Relaxed structures: In0.0625Ga0.9375As/In0.25Al0.1875Ga0.5625As on GaAs(001)

Each layer is strained to the substrate's lattice, and an alloy is one quasirandom cell.

A superlattice of the two layers (Al5As48Ga34In9), relaxed in r2SCAN:
96
Lattice="7.9917 0 0 0 7.9917 0 0 0 34.7115" pbc="T T T"
Ga 4.012 7.968 0.718
In 7.979 7.962 0.679
Ga 4.009 4.015 0.764
Ga 7.975 4.021 0.752
As 1.994 4.001 2.154
As 5.995 4.023 2.189
As 2.079 7.989 2.194
As 5.914 7.97 2.229
Ga 2.009 2.007 3.58
Ga 5.982 2.008 3.584
Ga 2.009 5.987 3.586
Ga 5.98 5.988 3.63
As 0.001 1.996 4.987
As 3.994 2.007 5.003
As 0.009 5.998 5.003
As 3.984 5.987 5.022
Ga 0.002 0.004 6.412
Ga 3.992 0.005 6.412
Ga 0.003 3.994 6.41
Ga 3.993 3.993 6.409
As 1.998 0.004 7.826
As 5.993 0.002 7.822
As 2.011 3.995 7.813
As 5.981 3.996 7.809
Ga 2.014 2.007 9.224
Ga 5.978 2.007 9.224
Ga 2.014 5.988 9.224
Ga 5.978 5.988 9.225
As 0.002 2.072 10.586
As 0.001 5.924 10.592
As 3.993 1.986 10.664
As 3.995 6.01 10.669
In 0.006 0.005 12.13
Ga 3.994 0.006 12.116
Ga 0.005 3.994 12.057
Ga 3.993 3.994 12.056
As 2.002 3.995 13.476
As 5.992 3.987 13.456
As 2.099 0.005 13.646
As 5.897 0.013 13.628
Ga 5.975 5.938 14.918
Ga 2.023 2.057 14.974
Ga 5.973 2.058 14.964
Ga 2.026 5.94 14.963
As 7.99 2.085 16.346
As 7.973 5.914 16.304
As 4.002 2.114 16.406
As 4.025 5.882 16.365
Ga 7.975 4.02 17.821
Ga 4.023 4.018 17.912
In 4.03 7.976 17.881
In 7.964 7.976 17.866
As 1.969 4.085 19.24
As 6.036 4 19.337
As 1.995 7.888 19.443
As 6.003 0.006 19.553
In 1.967 2.049 20.84
Ga 1.968 5.929 20.842
Al 6.018 5.943 20.844
Al 6.025 2.055 20.851
As 3.993 5.878 22.208
As 4.089 2.106 22.294
As 7.988 5.972 22.313
As 7.899 2 22.4
In 4.007 7.966 23.75
Ga 4.004 4.013 23.761
Ga 7.981 4.006 23.768
Ga 7.981 7.964 23.778
As 1.996 3.995 25.159
As 5.993 4.001 25.174
As 1.91 7.989 25.279
As 6.084 7.98 25.299
Ga 1.976 2.041 26.634
Al 6.012 2.039 26.632
Ga 1.975 5.949 26.63
Ga 6.01 5.944 26.624
As 3.997 2.075 28.014
As 4.005 5.92 27.994
As 7.976 5.891 28.047
As 7.986 2.104 28.068
Ga 4.008 4.011 29.492
Ga 7.976 4.012 29.575
In 4.017 7.981 29.558
In 7.966 7.981 29.57
As 2.029 4.08 30.914
As 5.955 3.998 30.995
As 2.001 7.895 31.143
As 5.986 0.01 31.237
In 2.025 2.061 32.534
Al 5.962 2.067 32.527
Ga 2.03 5.92 32.52
Al 5.969 5.935 32.512
As 0 5.861 33.876
As 7.889 2.125 33.978
As 4.003 5.963 33.989
As 4.093 2.019 34.086
